Relaxed surfaces of Y4PoTe5 (Fdd2)

Miller indices refer to the conventional cell with roughly a = 12.3 Å, b = 26.1 Å, c = 8.7 Å. A slab's termination, or an adsorbate's site, needn't be the most stable one. Unless it was free, the lattice is the bulk crystal's, which may come from another functional.

A (100) slab (4 Po, 20 Te and 16 Y atoms), relaxed in r2SCAN+rVV10:
40
Lattice="8.6756 0 0 -4.3378 13.02 0 0 0 24.6536" pbc="T T F"
Te 2.059 4.414 7.25
Te 2.253 8.606 7.266
Po -2.15 12.976 7.55
Te 6.582 0.043 7.601
Te 6.556 4.419 7.687
Te -2.262 8.589 7.686
Y 0.059 2.175 7.832
Y 4.254 10.846 7.834
Y 4.2 6.425 7.921
Y 0.089 6.59 7.858
Y 6.468 0.005 10.595
Y -2.155 13.017 10.644
Te 0.002 2.175 10.814
Te 4.326 2.187 10.781
Y 6.504 4.341 10.797
Y -2.178 8.68 10.794
Te -0.003 10.839 10.78
Te 4.318 10.843 10.817
Po 0.137 6.519 10.877
Te 4.313 6.502 10.885
Po 6.643 0.009 13.777
Te 2.149 4.333 13.836
Te 2.171 8.685 13.839
Te -2.194 13.012 13.769
Y 4.328 2.17 13.86
Te 6.503 4.329 13.874
Te -2.181 8.697 13.873
Y -0.003 10.851 13.857
Y 4.352 6.507 14.01
Y -0.038 6.515 14.058
Y -2.306 12.935 16.732
Y 6.596 0.08 16.796
Y 2.085 4.336 16.82
Y 2.228 8.685 16.822
Te 4.245 2.079 16.968
Te 0.049 10.929 16.966
Po 4.357 6.466 17.104
Te 0.075 6.553 17.053
Te 0.084 2.096 17.388
Te 4.228 10.924 17.404

A (031) slab (8 Po, 40 Te and 32 Y atoms), relaxed in r2SCAN+rVV10 with the first 40 atoms held:
80
Lattice="12.3813 0 0 0 18.4083 0 0 0 24.6167" pbc="T T F"
Y 9.32 1.539 10.718
Te 0 1.55 10.723
Y 3.062 1.555 10.734
Te 3.116 4.607 10.721
Y 6.193 4.602 10.732
Te 9.27 4.605 10.731
Te 0.021 7.688 10.734
Y 3.098 7.677 10.739
Te 6.174 7.678 10.736
Y 6.157 10.743 10.718
Y 0.034 10.759 10.734
Te 3.095 10.754 10.723
Te 6.207 13.809 10.731
Y 9.284 13.806 10.732
Te 12.36 13.811 10.721
Te 3.074 16.893 10.734
Te 9.302 16.883 10.736
Y 12.379 16.881 10.739
Po 6.191 1.443 10.831
Po 9.286 10.647 10.831
Y 0.002 1.536 13.801
Te 3.079 1.538 13.799
Te 9.307 1.541 13.789
Te 6.212 4.622 13.802
Y 9.288 4.61 13.807
Te 12.365 4.612 13.804
Y 6.224 7.693 13.802
Te 9.286 7.688 13.791
Y 12.347 7.677 13.786
Te 0.016 10.743 13.799
Y 3.093 10.74 13.801
Te 6.17 10.745 13.789
Te 3.112 13.816 13.804
Y 6.188 13.815 13.807
Te 9.265 13.826 13.802
Y 3.129 16.881 13.786
Te 6.191 16.892 13.791
Y 9.252 16.897 13.802
Po 3.095 7.58 13.899
Po 0 16.785 13.899
Po 12.369 4.578 7.2
Te 9.415 7.658 7.172
Po 3.108 13.783 7.2
Te 6.062 16.862 7.172
Te 3.168 1.538 7.636
Te 6.171 4.52 7.598
Te 12.308 10.742 7.636
Te 9.305 13.724 7.598
Te 9.251 1.661 7.666
Te 3.023 7.612 7.673
Te 6.226 10.865 7.666
Te 0.073 16.816 7.673
Y 6.271 1.413 7.792
Y 3.027 4.647 7.763
Y 9.309 4.679 7.774
Y 0.006 7.619 7.759
Y 9.206 10.617 7.792
Y 0.069 13.851 7.763
Y 6.167 13.884 7.774
Y 3.089 16.823 7.759
Y 3.094 1.603 16.77
Y 0.145 4.588 16.76
Y 6.098 4.56 16.757
Y 9.206 7.812 16.755
Y 0.002 10.807 16.77
Y 2.95 13.792 16.76
Y 9.378 13.765 16.757
Y 6.271 17.017 16.755
Te 0.083 1.622 16.871
Te 6.225 7.574 16.862
Te 12.307 7.687 16.892
Te 3.012 10.826 16.871
Te 9.251 16.778 16.862
Te 3.169 16.892 16.892
Po 9.31 4.628 17.039
Po 6.167 13.833 17.039
Te 3.113 4.569 17.276
Te 12.364 13.773 17.276
Te 6.059 1.572 17.361
Te 9.417 10.776 17.361

A (010) slab (2 Po, 10 Te and 8 Y atoms), relaxed in r2SCAN+rVV10:
20
Lattice="7.5591 0 0 -2.5807 7.105 0 0 0 26.1422" pbc="T T F"
Te 1.08 1.863 7.561
Te 3.877 5.216 7.56
Y -1.282 3.567 8.016
Y 7.518 -0.001 9.699
Y 2.503 3.513 9.699
Te 4.986 1.706 9.907
Po 0.059 5.495 9.924
Te 1.215 1.771 11.934
Te 3.744 5.305 11.927
Y 6.26 3.541 12.107
Y 2.481 3.541 14.035
Te 4.994 1.771 14.209
Te -0.035 5.305 14.215
Te 1.207 1.706 16.235
Po 3.838 5.495 16.218
Y 3.739 -0.001 16.443
Y -1.277 3.513 16.443
Y 2.498 3.567 18.126
Te 4.86 1.863 18.582
Te 0.098 5.216 18.582

A (021) slab (6 Po, 30 Te and 24 Y atoms), relaxed in r2SCAN+rVV10 with the first 26 atoms held:
60
Lattice="12.3813 0 0 6.1907 15.6456 0 0 0 25.5455" pbc="T T F"
Te 6.174 12.038 10.673
Te 12.402 12.048 10.668
Y 15.479 12.037 10.676
Y 6.193 9.021 11.272
Te 9.27 9.024 11.27
Te 15.498 9.024 11.26
Y 3.062 6.034 11.871
Y 9.32 6.015 11.859
Te 12.381 6.026 11.862
Po 6.191 5.942 11.988
Te 3.074 3.022 12.473
Te 9.302 3.013 12.478
Y 12.379 3.012 12.481
Te 12.398 15.644 13.075
Y 15.474 15.641 13.077
Te 18.551 15.644 13.065
Te 9.286 12.647 13.666
Y 12.347 12.635 13.664
Y 6.224 12.654 13.676
Po 15.477 12.562 13.793
Te 6.212 9.642 14.278
Y 9.288 9.632 14.286
Te 12.365 9.633 14.283
Te 3.079 6.618 14.88
Te 9.307 6.619 14.87
Y 12.384 6.616 14.882
Te 9.586 10.993 7.121
Te 15.287 11.272 7.655
Y 12.332 10.806 7.948
Po 12.455 7.824 8.063
Te 6.191 8.268 8.216
Y 9.316 8.359 8.346
Y 15.484 8.381 8.369
Te 3.201 5.325 8.86
Te 9.251 5.367 8.888
Te 6.065 2.244 8.977
Y 6.284 5.279 9.034
Te 12.468 2.344 9.497
Y 3.098 2.315 9.567
Po 9.303 14.869 9.616
Te 15.461 15.044 10.014
Y 6.245 15.097 10.161
Y 12.33 15.165 10.162
Y 3.209 3.504 15.381
Y 9.151 3.572 15.375
Po 12.395 3.549 15.649
Te 6.17 3.697 15.875
Y 6.19 0.692 15.981
Te 9.193 0.683 16.064
Y 9.197 13.379 16.532
Te 3.232 0.772 16.578
Te 6.229 13.313 16.651
Te 12.285 13.331 16.685
Y 6.071 10.33 17.193
Y 12.432 10.287 17.169
Po 9.282 10.333 17.453
Te 15.4 10.72 17.473
Y 3.141 7.822 17.613
Te 12.569 7.393 17.904
Te 5.89 7.685 18.43
